Relaxed structures from a DFT study of an adlayer of acac on Si-terminated NiSi2(111)

They can include metastable forms and reference structures, such as a clean host or a free molecule. Learned potentials proposed many of the starting structures, and made any amorphous part.

A slab (C10H14Ni48O4Si96), relaxed in rev-vdW-DF2 with the first 72 atoms held:
172
Lattice="13.3188 0 0 -6.6594 11.5344 0 0 0 32.5" pbc="T T F"
Si 2.22 0 6
Si 8.879 0 6
Si -1.11 1.922 6
Si 5.549 1.922 6
Si 2.22 3.845 6
Si 8.879 3.845 6
Si -1.11 5.767 6
Si 5.55 5.767 6
Si -4.44 7.69 6
Si 2.22 7.69 6
Si -1.11 9.612 6
Si 5.55 9.612 6
Ni 4.44 0 6.785
Ni 11.099 0 6.785
Ni 1.11 1.922 6.785
Ni 7.769 1.922 6.785
Ni -2.22 3.845 6.785
Ni 4.44 3.845 6.785
Ni 1.11 5.767 6.785
Ni 7.769 5.767 6.785
Ni -2.22 7.69 6.785
Ni 4.44 7.69 6.785
Ni -5.549 9.612 6.785
Ni 1.11 9.612 6.785
Si 0 0 7.57
Si 6.659 0 7.57
Si 3.33 1.922 7.57
Si 9.989 1.922 7.57
Si 0 3.845 7.57
Si 6.659 3.845 7.57
Si -3.33 5.767 7.57
Si 3.33 5.767 7.57
Si 0 7.69 7.57
Si 6.659 7.69 7.57
Si -3.33 9.612 7.57
Si 3.33 9.612 7.57
Si 4.44 0 9.139
Si 11.099 0 9.139
Si 1.11 1.922 9.139
Si 7.769 1.922 9.139
Si -2.22 3.845 9.139
Si 4.44 3.845 9.139
Si 1.11 5.767 9.139
Si 7.769 5.767 9.139
Si -2.22 7.69 9.139
Si 4.44 7.69 9.139
Si -5.549 9.612 9.139
Si 1.11 9.612 9.139
Ni 0 0 9.924
Ni 6.659 0 9.924
Ni 3.33 1.922 9.924
Ni 9.989 1.922 9.924
Ni 0 3.845 9.924
Ni 6.659 3.845 9.924
Ni -3.33 5.767 9.924
Ni 3.33 5.767 9.924
Ni 0 7.69 9.924
Ni 6.659 7.69 9.924
Ni -3.33 9.612 9.924
Ni 3.33 9.612 9.924
Si 2.22 0 10.709
Si 8.879 0 10.709
Si -1.11 1.922 10.709
Si 5.549 1.922 10.709
Si 2.22 3.845 10.709
Si 8.879 3.845 10.709
Si -1.11 5.767 10.709
Si 5.55 5.767 10.709
Si -4.44 7.69 10.709
Si 2.22 7.69 10.709
Si -1.11 9.612 10.709
Si 5.55 9.612 10.709
Si -0.002 0.009 12.288
Si 6.679 0.017 12.28
Si 3.342 1.935 12.282
Si 9.988 1.935 12.277
Si 0.011 3.853 12.277
Si 6.661 3.85 12.283
Si -3.325 5.768 12.282
Si 3.337 5.787 12.275
Si 0.011 7.698 12.278
Si 6.66 7.693 12.286
Si -3.322 9.626 12.285
Si 3.332 9.622 12.275
Ni 2.226 0.014 13.047
Ni 2.239 3.868 13.049
Ni -1.089 9.63 13.04
Ni 8.9 0.008 13.081
Ni 5.555 1.925 13.074
Ni 12.197 1.938 13.058
Ni 8.878 3.851 13.068
Ni -1.099 5.765 13.051
Ni 5.546 5.766 13.076
Ni -4.433 7.692 13.056
Ni 2.223 7.703 13.072
Ni 5.54 9.616 13.057
Si 1.111 1.936 13.8
Si -2.206 7.697 13.797
Si -5.551 9.618 13.831
Si 11.115 0.005 13.883
Si 7.772 1.924 13.865
Si 4.442 3.839 13.88
Si -2.227 3.856 13.876
Si 1.115 5.77 13.857
Si 7.771 5.771 13.859
Si 4.439 7.691 13.866
Si 1.114 9.623 13.866
Si -2.22 11.53 13.864
Si 2.22 3.868 15.439
Si -1.083 5.768 15.445
Si -1.076 9.622 15.427
Si 2.209 0.014 15.465
Si 8.914 0.009 15.47
Si 5.561 1.904 15.473
Si -1.135 1.964 15.455
Si 8.863 3.838 15.465
Si 5.547 5.749 15.463
Si -4.437 7.693 15.458
Si 2.227 7.705 15.459
Si 5.542 9.6 15.452
Ni -2.186 7.703 16.05
Ni 1.091 1.961 16.056
Ni 7.764 9.616 16.114
Ni 11.145 0.013 16.199
Ni 7.777 1.909 16.176
Ni 4.429 3.804 16.196
Ni -2.246 3.894 16.191
Ni 1.124 5.784 16.17
Ni 7.766 5.77 16.163
Ni 4.444 7.676 16.177
Ni 1.135 9.629 16.181
Ni -2.234 11.504 16.166
Si 0.076 0.008 16.948
Si 3.285 1.863 16.948
Si 10.002 1.946 16.927
Si 0.011 3.833 16.911
Si 6.663 3.846 16.928
Si -3.342 5.846 16.941
Si 3.334 5.756 16.895
Si -0.028 7.7 16.907
Si 6.687 7.714 16.92
Si -3.364 9.565 16.937
Si 3.36 9.624 16.925
Si -0.022 11.527 16.906
O 0.472 0.141 18.644
O -3.392 6.266 18.636
O -3.48 9.165 18.631
O 2.988 1.597 18.651
H 11.375 1.137 19.321
H 3.287 4.203 19.304
H -1.239 4.76 19.258
H -1.608 10.892 19.402
C -2.452 6.484 19.54
C 0.163 1.035 19.568
C 2.353 2.315 19.567
C -2.579 9.016 19.583
C 1.053 2.028 19.993
C -2.106 7.763 19.99
C 12.108 0.931 20.129
C 3.115 3.467 20.118
C -1.784 5.267 20.081
C -2.086 10.28 20.194
H 4.118 3.145 20.442
H -2.541 4.546 20.43
H 5.248 11.434 20.458
H -2.939 10.877 20.557
H 0.675 2.675 20.786
H -1.365 7.787 20.79
H 2.592 3.964 20.944
H -1.08 5.499 20.89
H 11.936 1.63 20.957
H -1.371 10.108 21.007

A slab (C10H14Ni48O4Si96), relaxed in rev-vdW-DF2 with the first 72 atoms held:
172
Lattice="13.3188 0 0 -6.6594 11.5344 0 0 0 32.5" pbc="T T F"
Si 2.22 0 6
Si 8.879 0 6
Si -1.11 1.922 6
Si 5.549 1.922 6
Si 2.22 3.845 6
Si 8.879 3.845 6
Si -1.11 5.767 6
Si 5.55 5.767 6
Si -4.44 7.69 6
Si 2.22 7.69 6
Si -1.11 9.612 6
Si 5.55 9.612 6
Ni 4.44 0 6.785
Ni 11.099 0 6.785
Ni 1.11 1.922 6.785
Ni 7.769 1.922 6.785
Ni -2.22 3.845 6.785
Ni 4.44 3.845 6.785
Ni 1.11 5.767 6.785
Ni 7.769 5.767 6.785
Ni -2.22 7.69 6.785
Ni 4.44 7.69 6.785
Ni -5.549 9.612 6.785
Ni 1.11 9.612 6.785
Si 0 0 7.57
Si 6.659 0 7.57
Si 3.33 1.922 7.57
Si 9.989 1.922 7.57
Si 0 3.845 7.57
Si 6.659 3.845 7.57
Si -3.33 5.767 7.57
Si 3.33 5.767 7.57
Si 0 7.69 7.57
Si 6.659 7.69 7.57
Si -3.33 9.612 7.57
Si 3.33 9.612 7.57
Si 4.44 0 9.139
Si 11.099 0 9.139
Si 1.11 1.922 9.139
Si 7.769 1.922 9.139
Si -2.22 3.845 9.139
Si 4.44 3.845 9.139
Si 1.11 5.767 9.139
Si 7.769 5.767 9.139
Si -2.22 7.69 9.139
Si 4.44 7.69 9.139
Si -5.549 9.612 9.139
Si 1.11 9.612 9.139
Ni 0 0 9.924
Ni 6.659 0 9.924
Ni 3.33 1.922 9.924
Ni 9.989 1.922 9.924
Ni 0 3.845 9.924
Ni 6.659 3.845 9.924
Ni -3.33 5.767 9.924
Ni 3.33 5.767 9.924
Ni 0 7.69 9.924
Ni 6.659 7.69 9.924
Ni -3.33 9.612 9.924
Ni 3.33 9.612 9.924
Si 2.22 0 10.709
Si 8.879 0 10.709
Si -1.11 1.922 10.709
Si 5.549 1.922 10.709
Si 2.22 3.845 10.709
Si 8.879 3.845 10.709
Si -1.11 5.767 10.709
Si 5.55 5.767 10.709
Si -4.44 7.69 10.709
Si 2.22 7.69 10.709
Si -1.11 9.612 10.709
Si 5.55 9.612 10.709
Si 0.007 0.006 12.277
Si 6.669 0.014 12.275
Si 3.338 1.941 12.277
Si 9.996 1.927 12.277
Si 6.655 3.846 12.28
Si 0.015 3.852 12.282
Si -3.326 5.778 12.285
Si 3.343 5.779 12.282
Si 0.015 7.702 12.285
Si 6.662 7.697 12.283
Si -3.317 9.629 12.288
Si 3.328 9.627 12.275
Ni 8.871 3.845 13.041
Ni -4.436 7.702 13.047
Ni 5.537 9.617 13.05
Ni 2.23 0.028 13.058
Ni 8.882 0.013 13.073
Ni -1.097 1.92 13.052
Ni 5.548 1.918 13.081
Ni 2.23 3.858 13.066
Ni -1.098 5.775 13.054
Ni 5.56 5.773 13.075
Ni 2.239 7.701 13.075
Ni -1.092 9.631 13.055
Si -2.219 3.844 13.797
Si -2.214 7.701 13.832
Si -5.55 9.625 13.8
Si 11.102 0.003 13.857
Si 1.114 1.939 13.876
Si 7.766 1.93 13.867
Si 4.446 3.847 13.864
Si 1.115 5.774 13.856
Si 7.785 5.772 13.863
Si 4.454 7.691 13.881
Si 1.118 9.618 13.866
Si -2.222 11.529 13.882
Si 12.211 1.909 15.446
Si 8.867 3.828 15.43
Si -1.079 9.619 15.448
Si 5.539 9.633 15.44
Si 2.208 0.046 15.454
Si 8.879 0.012 15.46
Si 5.539 1.902 15.47
Si 2.252 3.863 15.462
Si -1.1 5.774 15.456
Si 5.574 5.759 15.476
Si -4.43 7.715 15.466
Si 2.247 7.691 15.462
Ni 11.084 3.832 16.05
Ni -2.205 7.705 16.116
Ni -5.565 9.652 16.055
Ni 11.092 0.007 16.17
Ni 7.755 1.917 16.181
Ni 1.098 1.977 16.191
Ni 4.463 3.839 16.175
Ni 1.122 5.776 16.16
Ni 7.817 5.774 16.164
Ni 4.487 7.688 16.196
Ni 1.134 9.611 16.179
Ni -2.242 11.503 16.198
Si 3.318 1.929 16.924
Si 10.006 1.962 16.909
Si -0.045 3.9 16.939
Si 6.692 3.872 16.91
Si -3.257 5.781 16.936
Si 3.341 5.771 16.927
Si -0.018 7.685 16.915
Si 6.744 7.705 16.945
Si 3.351 9.612 16.897
Si -6.644 11.526 16.912
Si -0.013 11.523 16.922
Si -3.363 9.558 16.951
O -0.401 4.153 18.632
O -2.871 5.675 18.633
O -3.746 9.266 18.635
O 7.076 7.783 18.655
H -0.164 1.534 19.246
H 3.156 0.371 19.252
H 8.02 4.916 19.404
H 4.664 8.725 19.377
C -1.056 3.443 19.534
C -4.373 9.989 19.547
C 10.13 4.816 19.582
C 6.775 8.676 19.587
C 10.981 3.78 19.985
C 7.654 9.682 19.996
C -0.334 2.257 20.071
C -3.632 11.166 20.072
C 8.79 5.016 20.197
C 5.414 8.543 20.174
H 0.668 2.553 20.422
H -2.612 10.875 20.371
H 5.245 7.508 20.512
H 8.7 6.05 20.567
H 10.591 3.146 20.782
H 7.277 10.328 20.79
H 2.511 0.115 20.909
H -0.886 1.758 20.877
H 8.581 4.305 21.004
H 5.239 9.242 21

A slab (C10H14Ni48O4Si96), relaxed in rev-vdW-DF2 with the first 72 atoms held:
172
Lattice="13.3188 0 0 -6.6594 11.5344 0 0 0 32.5" pbc="T T F"
Si 2.22 0 6
Si 8.879 0 6
Si -1.11 1.922 6
Si 5.549 1.922 6
Si 2.22 3.845 6
Si 8.879 3.845 6
Si -1.11 5.767 6
Si 5.55 5.767 6
Si -4.44 7.69 6
Si 2.22 7.69 6
Si -1.11 9.612 6
Si 5.55 9.612 6
Ni 4.44 0 6.785
Ni 11.099 0 6.785
Ni 1.11 1.922 6.785
Ni 7.769 1.922 6.785
Ni -2.22 3.845 6.785
Ni 4.44 3.845 6.785
Ni 1.11 5.767 6.785
Ni 7.769 5.767 6.785
Ni -2.22 7.69 6.785
Ni 4.44 7.69 6.785
Ni -5.549 9.612 6.785
Ni 1.11 9.612 6.785
Si 0 0 7.57
Si 6.659 0 7.57
Si 3.33 1.922 7.57
Si 9.989 1.922 7.57
Si 0 3.845 7.57
Si 6.659 3.845 7.57
Si -3.33 5.767 7.57
Si 3.33 5.767 7.57
Si 0 7.69 7.57
Si 6.659 7.69 7.57
Si -3.33 9.612 7.57
Si 3.33 9.612 7.57
Si 4.44 0 9.139
Si 11.099 0 9.139
Si 1.11 1.922 9.139
Si 7.769 1.922 9.139
Si -2.22 3.845 9.139
Si 4.44 3.845 9.139
Si 1.11 5.767 9.139
Si 7.769 5.767 9.139
Si -2.22 7.69 9.139
Si 4.44 7.69 9.139
Si -5.549 9.612 9.139
Si 1.11 9.612 9.139
Ni 0 0 9.924
Ni 6.659 0 9.924
Ni 3.33 1.922 9.924
Ni 9.989 1.922 9.924
Ni 0 3.845 9.924
Ni 6.659 3.845 9.924
Ni -3.33 5.767 9.924
Ni 3.33 5.767 9.924
Ni 0 7.69 9.924
Ni 6.659 7.69 9.924
Ni -3.33 9.612 9.924
Ni 3.33 9.612 9.924
Si 2.22 0 10.709
Si 8.879 0 10.709
Si -1.11 1.922 10.709
Si 5.549 1.922 10.709
Si 2.22 3.845 10.709
Si 8.879 3.845 10.709
Si -1.11 5.767 10.709
Si 5.55 5.767 10.709
Si -4.44 7.69 10.709
Si 2.22 7.69 10.709
Si -1.11 9.612 10.709
Si 5.55 9.612 10.709
Si 0.016 0.013 12.273
Si 6.662 0.003 12.281
Si 3.331 1.927 12.281
Si 9.995 1.924 12.28
Si 0.01 3.855 12.279
Si 6.663 3.851 12.282
Si -3.321 5.782 12.288
Si 3.328 5.773 12.28
Si 0.003 7.71 12.273
Si 6.668 7.704 12.288
Si -3.323 9.623 12.278
Si 3.333 9.625 12.279
Ni -1.101 1.923 13.049
Ni 2.215 7.698 13.05
Ni 2.228 0.001 13.082
Ni 8.88 0.003 13.067
Ni 5.549 1.922 13.061
Ni 2.222 3.847 13.067
Ni 8.884 3.846 13.053
Ni -1.088 5.788 13.053
Ni 5.548 5.772 13.053
Ni -4.429 7.709 13.056
Ni -1.114 9.619 13.082
Ni 5.557 9.641 13.053
Si -2.209 3.854 13.8
Si 7.775 5.777 13.835
Si 4.442 7.703 13.799
Si 4.442 0.004 13.873
Si 11.097 0.014 13.875
Si 1.11 1.921 13.86
Si 7.771 1.924 13.85
Si 4.439 3.847 13.851
Si 1.123 5.773 13.875
Si -2.22 7.684 13.878
Si 1.108 9.611 13.86
Si 7.765 9.609 13.877
Si -1.079 1.929 15.44
Si 5.549 1.923 15.442
Si -1.061 5.772 15.447
Si 2.21 7.719 15.44
Si 5.53 9.657 15.447
Si 2.216 3.833 15.465
Si 8.885 3.849 15.454
Si 5.55 5.774 15.454
Si -4.435 7.698 15.472
Si -1.131 9.598 15.47
Si -4.441 11.51 15.47
Si 2.211 11.525 15.465
Ni -2.179 3.855 16.053
Ni 7.771 5.77 16.119
Ni 4.429 7.73 16.052
Ni 11.078 0.05 16.19
Ni 1.123 1.907 16.173
Ni 7.766 1.929 16.15
Ni 4.446 3.846 16.152
Ni 1.164 5.774 16.19
Ni -2.224 7.653 16.194
Ni 1.09 9.615 16.173
Ni 7.74 9.59 16.193
Ni -2.224 11.528 16.188
Si 6.668 0.019 16.898
Si 13.304 0.001 16.903
Si 3.341 1.94 16.898
Si 9.972 1.999 16.93
Si -0.011 3.853 16.93
Si 6.674 3.871 16.921
Si 9.957 5.702 16.947
Si 3.404 5.792 16.932
Si 6.62 7.63 16.945
Si 0.008 7.677 16.902
Si -3.348 9.581 16.944
Si 3.342 9.606 16.929
O 9.873 2.382 18.628
O 9.891 5.297 18.646
O 3.789 5.908 18.629
O 6.31 7.373 18.645
H 11.895 0.763 19.323
H -1.351 6.867 19.314
H 1.378 6.878 19.311
H 6.641 9.956 19.315
C 10.795 2.561 19.56
C -2.498 5.098 19.563
C 3.483 6.802 19.556
C 5.675 8.082 19.562
C -2.103 3.823 19.987
C 4.371 7.794 19.984
C 11.372 1.313 20.132
C -1.881 6.329 20.128
C 2.111 6.69 20.123
C 6.438 9.227 20.128
H 10.563 0.647 20.474
H 1.927 5.658 20.462
H -2.665 7.02 20.478
H 7.428 8.889 20.476
H -1.358 3.814 20.784
H 3.992 8.438 20.778
H -1.177 6.115 20.941
H 1.933 7.396 20.942
H 5.904 9.731 20.943
H 12.074 1.507 20.951

A slab (C15H21Ni48O6Si96), relaxed in rev-vdW-DF2 with the first 72 atoms held:
186
Lattice="13.3188 0 0 -6.6594 11.5344 0 0 0 32.5" pbc="T T F"
Si 2.22 0 6
Si 8.879 0 6
Si -1.11 1.922 6
Si 5.549 1.922 6
Si 2.22 3.845 6
Si 8.879 3.845 6
Si -1.11 5.767 6
Si 5.55 5.767 6
Si -4.44 7.69 6
Si 2.22 7.69 6
Si -1.11 9.612 6
Si 5.55 9.612 6
Ni 4.44 0 6.785
Ni 11.099 0 6.785
Ni 1.11 1.922 6.785
Ni 7.769 1.922 6.785
Ni -2.22 3.845 6.785
Ni 4.44 3.845 6.785
Ni 1.11 5.767 6.785
Ni 7.769 5.767 6.785
Ni -2.22 7.69 6.785
Ni 4.44 7.69 6.785
Ni -5.549 9.612 6.785
Ni 1.11 9.612 6.785
Si 0 0 7.57
Si 6.659 0 7.57
Si 3.33 1.922 7.57
Si 9.989 1.922 7.57
Si 0 3.845 7.57
Si 6.659 3.845 7.57
Si -3.33 5.767 7.57
Si 3.33 5.767 7.57
Si 0 7.69 7.57
Si 6.659 7.69 7.57
Si -3.33 9.612 7.57
Si 3.33 9.612 7.57
Si 4.44 0 9.139
Si 11.099 0 9.139
Si 1.11 1.922 9.139
Si 7.769 1.922 9.139
Si -2.22 3.845 9.139
Si 4.44 3.845 9.139
Si 1.11 5.767 9.139
Si 7.769 5.767 9.139
Si -2.22 7.69 9.139
Si 4.44 7.69 9.139
Si -5.549 9.612 9.139
Si 1.11 9.612 9.139
Ni 0 0 9.924
Ni 6.659 0 9.924
Ni 3.33 1.922 9.924
Ni 9.989 1.922 9.924
Ni 0 3.845 9.924
Ni 6.659 3.845 9.924
Ni -3.33 5.767 9.924
Ni 3.33 5.767 9.924
Ni 0 7.69 9.924
Ni 6.659 7.69 9.924
Ni -3.33 9.612 9.924
Ni 3.33 9.612 9.924
Si 2.22 0 10.709
Si 8.879 0 10.709
Si -1.11 1.922 10.709
Si 5.549 1.922 10.709
Si 2.22 3.845 10.709
Si 8.879 3.845 10.709
Si -1.11 5.767 10.709
Si 5.55 5.767 10.709
Si -4.44 7.69 10.709
Si 2.22 7.69 10.709
Si -1.11 9.612 10.709
Si 5.55 9.612 10.709
Si 0 0.015 12.293
Si 6.679 0.017 12.282
Si 3.346 1.941 12.282
Si 9.986 1.943 12.282
Si 6.663 3.844 12.282
Si 0.013 3.855 12.28
Si -3.322 5.768 12.281
Si 3.335 5.785 12.279
Si 0.003 7.698 12.279
Si 6.667 7.694 12.294
Si -3.317 9.63 12.294
Si 3.327 9.628 12.281
Ni 2.232 0.027 13.037
Ni -4.423 7.688 13.039
Ni 5.539 9.621 13.039
Ni 8.896 0.016 13.074
Ni -1.121 1.944 13.054
Ni 5.555 1.921 13.074
Ni 2.239 3.867 13.054
Ni 8.874 3.861 13.075
Ni -1.101 5.761 13.054
Ni 5.553 5.757 13.056
Ni 2.21 7.705 13.055
Ni -1.085 9.632 13.054
Si 1.111 1.94 13.809
Si -2.206 7.696 13.81
Si 4.438 7.689 13.811
Si -5.545 9.621 13.806
Si 11.113 0.008 13.879
Si 7.771 1.928 13.87
Si 4.446 3.837 13.886
Si 11.088 3.855 13.886
Si 1.114 5.772 13.859
Si 7.766 5.783 13.881
Si 1.125 9.628 13.887
Si -2.22 11.532 13.879
Si 2.214 0.02 15.461
Si 8.904 0.034 15.477
Si 5.563 1.901 15.478
Si 12.181 1.965 15.453
Si 2.223 3.867 15.451
Si 8.855 3.863 15.48
Si 5.539 5.731 15.457
Si -1.089 5.77 15.453
Si -4.419 7.701 15.464
Si 2.215 7.692 15.455
Si -1.059 9.629 15.453
Si 5.549 9.607 15.464
Ni 1.083 1.955 16.066
Ni -2.177 7.71 16.067
Ni 4.439 7.661 16.069
Ni -5.544 9.621 16.064
Ni 11.138 0.013 16.187
Ni 7.773 1.933 16.182
Ni 4.427 3.794 16.201
Ni 11.064 3.896 16.201
Ni 1.117 5.776 16.169
Ni 7.751 5.807 16.189
Ni 1.172 9.637 16.202
Ni -2.229 11.507 16.186
Si 10.007 1.933 16.936
Si 0.01 3.833 16.91
Si 6.655 3.867 16.936
Si 3.349 5.791 16.914
Si -0.013 7.702 16.913
Si -0.001 11.528 16.933
Si 3.28 1.867 16.963
Si -3.352 5.854 16.963
Si 6.655 7.778 16.957
Si -3.387 9.572 16.955
Si 3.416 9.606 16.966
Si -6.583 11.514 16.951
O 0.476 0.057 18.654
O 2.924 1.614 18.665
O -3.393 6.261 18.669
O 6.367 8.08 18.658
O -3.513 9.157 18.652
O 3.797 9.422 18.669
H 3.059 4.27 19.21
H -1.165 4.814 19.222
H 1.428 8.211 19.213
H 11.348 0.803 19.402
H 6.937 5.581 19.394
H -1.632 10.901 19.386
C 2.24 2.333 19.543
C -2.43 6.495 19.549
C 3.516 8.47 19.546
C 0.138 0.916 19.598
C 5.792 7.354 19.599
C -2.598 9.024 19.594
C 0.965 1.974 19.994
C 4.463 7.542 19.995
C -2.099 7.779 19.995
C 2.924 3.556 20.05
C -1.718 5.29 20.06
C 2.115 8.452 20.053
C 12.112 0.699 20.2
C 6.649 6.293 20.195
C -2.107 10.298 20.188
H 3.941 3.308 20.397
H -2.444 4.536 20.405
H 1.821 9.457 20.399
H -2.958 10.9 20.545
H 7.594 6.73 20.556
H 5.364 11.196 20.56
H 0.557 2.611 20.781
H 4.113 6.868 20.779
H -1.343 7.815 20.781
H 2.359 4.049 20.851
H -1.01 5.531 20.863
H 1.969 7.717 20.855
H 11.892 1.402 21.013
H 6.149 5.75 21.007
H -1.388 10.138 21.001

A slab (C15H21Ni48O6Si96), relaxed in rev-vdW-DF2 with the first 72 atoms held:
186
Lattice="13.3188 0 0 -6.6594 11.5344 0 0 0 32.5" pbc="T T F"
Si 2.22 0 6
Si 8.879 0 6
Si -1.11 1.922 6
Si 5.549 1.922 6
Si 2.22 3.845 6
Si 8.879 3.845 6
Si -1.11 5.767 6
Si 5.55 5.767 6
Si -4.44 7.69 6
Si 2.22 7.69 6
Si -1.11 9.612 6
Si 5.55 9.612 6
Ni 4.44 0 6.785
Ni 11.099 0 6.785
Ni 1.11 1.922 6.785
Ni 7.769 1.922 6.785
Ni -2.22 3.845 6.785
Ni 4.44 3.845 6.785
Ni 1.11 5.767 6.785
Ni 7.769 5.767 6.785
Ni -2.22 7.69 6.785
Ni 4.44 7.69 6.785
Ni -5.549 9.612 6.785
Ni 1.11 9.612 6.785
Si 0 0 7.57
Si 6.659 0 7.57
Si 3.33 1.922 7.57
Si 9.989 1.922 7.57
Si 0 3.845 7.57
Si 6.659 3.845 7.57
Si -3.33 5.767 7.57
Si 3.33 5.767 7.57
Si 0 7.69 7.57
Si 6.659 7.69 7.57
Si -3.33 9.612 7.57
Si 3.33 9.612 7.57
Si 4.44 0 9.139
Si 11.099 0 9.139
Si 1.11 1.922 9.139
Si 7.769 1.922 9.139
Si -2.22 3.845 9.139
Si 4.44 3.845 9.139
Si 1.11 5.767 9.139
Si 7.769 5.767 9.139
Si -2.22 7.69 9.139
Si 4.44 7.69 9.139
Si -5.549 9.612 9.139
Si 1.11 9.612 9.139
Ni 0 0 9.924
Ni 6.659 0 9.924
Ni 3.33 1.922 9.924
Ni 9.989 1.922 9.924
Ni 0 3.845 9.924
Ni 6.659 3.845 9.924
Ni -3.33 5.767 9.924
Ni 3.33 5.767 9.924
Ni 0 7.69 9.924
Ni 6.659 7.69 9.924
Ni -3.33 9.612 9.924
Ni 3.33 9.612 9.924
Si 2.22 0 10.709
Si 8.879 0 10.709
Si -1.11 1.922 10.709
Si 5.549 1.922 10.709
Si 2.22 3.845 10.709
Si 8.879 3.845 10.709
Si -1.11 5.767 10.709
Si 5.55 5.767 10.709
Si -4.44 7.69 10.709
Si 2.22 7.69 10.709
Si -1.11 9.612 10.709
Si 5.55 9.612 10.709
Si -0.002 0.024 12.274
Si 6.679 0.019 12.29
Si 3.325 1.936 12.295
Si 9.997 1.929 12.28
Si -0.007 3.85 12.281
Si 6.682 3.863 12.283
Si 3.336 5.775 12.289
Si 9.989 5.765 12.291
Si 0.005 7.687 12.278
Si 6.673 7.716 12.289
Si -3.332 9.616 12.285
Si 3.346 9.632 12.299
Ni 5.569 1.959 13.031
Ni 2.207 3.852 13.044
Ni 5.567 5.782 13.021
Ni 2.218 7.699 13.042
Ni -1.092 9.603 13.043
Ni 8.891 0.02 13.067
Ni -1.114 1.932 13.078
Ni 8.889 3.828 13.079
Ni -1.114 5.767 13.069
Ni -4.431 7.697 13.051
Ni 5.581 9.649 13.058
Ni -4.464 11.532 13.06
Si 4.446 0.017 13.681
Si 4.436 3.871 13.849
Si 7.777 5.769 13.829
Si 4.456 7.708 13.784
Si 11.098 0.001 13.895
Si 1.104 1.925 13.867
Si 7.757 1.918 13.934
Si 11.094 3.841 13.88
Si 1.109 5.772 13.852
Si -2.225 7.692 13.862
Si -5.534 9.598 13.94
Si 1.126 9.624 13.864
Si 5.572 5.798 15.44
Si 2.223 7.71 15.446
Si -1.133 9.655 15.433
Si 8.87 0.019 15.501
Si 12.196 1.915 15.469
Si 5.534 1.982 15.479
Si 8.867 3.808 15.493
Si 2.201 3.858 15.46
Si -1.127 5.773 15.457
Si -4.422 7.679 15.478
Si 5.602 9.638 15.482
Si -4.488 11.516 15.506
Ni 4.379 0.087 15.876
Ni 4.465 7.727 16.019
Ni 4.416 3.924 16.123
Ni 7.787 5.742 16.09
Ni 1.093 1.924 16.17
Ni 11.09 3.838 16.19
Ni 1.108 5.781 16.155
Ni -2.205 7.715 16.165
Ni 1.087 9.642 16.161
Ni 4.442 11.525 16.212
Ni 7.702 1.903 16.28
Ni -5.499 9.569 16.291
Si 9.957 1.905 16.947
Si 3.361 1.979 16.906
Si 0.001 3.851 16.893
Si 9.964 5.792 16.929
Si 0.017 7.707 16.87
Si 6.579 3.908 16.998
Si 3.353 5.856 16.95
Si 6.606 7.626 16.975
Si 3.319 9.56 16.958
Si -3.147 9.748 17.027
Si -6.643 11.513 16.968
Si -0.228 11.482 17.023
O -1.02 11.216 18.506
O 3.545 1.874 18.585
O 3.311 6.415 18.623
O 6.475 4.251 18.711
O 6.412 7.107 18.655
O 3.313 9.232 18.671
C -2.21 10.416 18.778
H -0.953 8.675 19.124
H 1.11 4.947 19.252
C 2.981 0.93 19.405
H 8.543 2.696 19.407
H -5.113 8.868 19.393
C -3.266 11.182 19.494
H 1.111 1.951 19.616
C 7.384 4.453 19.643
C 2.448 6.536 19.594
C 7.291 6.975 19.624
C -1.759 9.229 19.626
H 1.182 10.701 19.609
C 2.508 9.055 19.689
H -2.586 8.522 19.798
C 1.797 5.287 20.061
C 7.747 5.732 20.078
C 2.12 7.79 20.137
C 7.997 3.223 20.216
H 2.546 4.489 20.175
C 7.781 8.253 20.211
H -3.826 10.581 20.216
C 1.883 1.491 20.256
C 1.954 10.298 20.297
H 2.739 11.063 20.383
H 7.206 2.528 20.542
H 6.928 8.832 20.604
H -1.389 9.592 20.602
H 1.417 0.714 20.877
H 2.277 2.281 20.917
H 8.467 5.765 20.897
H 8.685 3.436 21.042
H 1.22 5.419 20.984
H 1.445 7.775 20.993
H 8.527 8.105 21.001
H 1.482 10.119 21.271
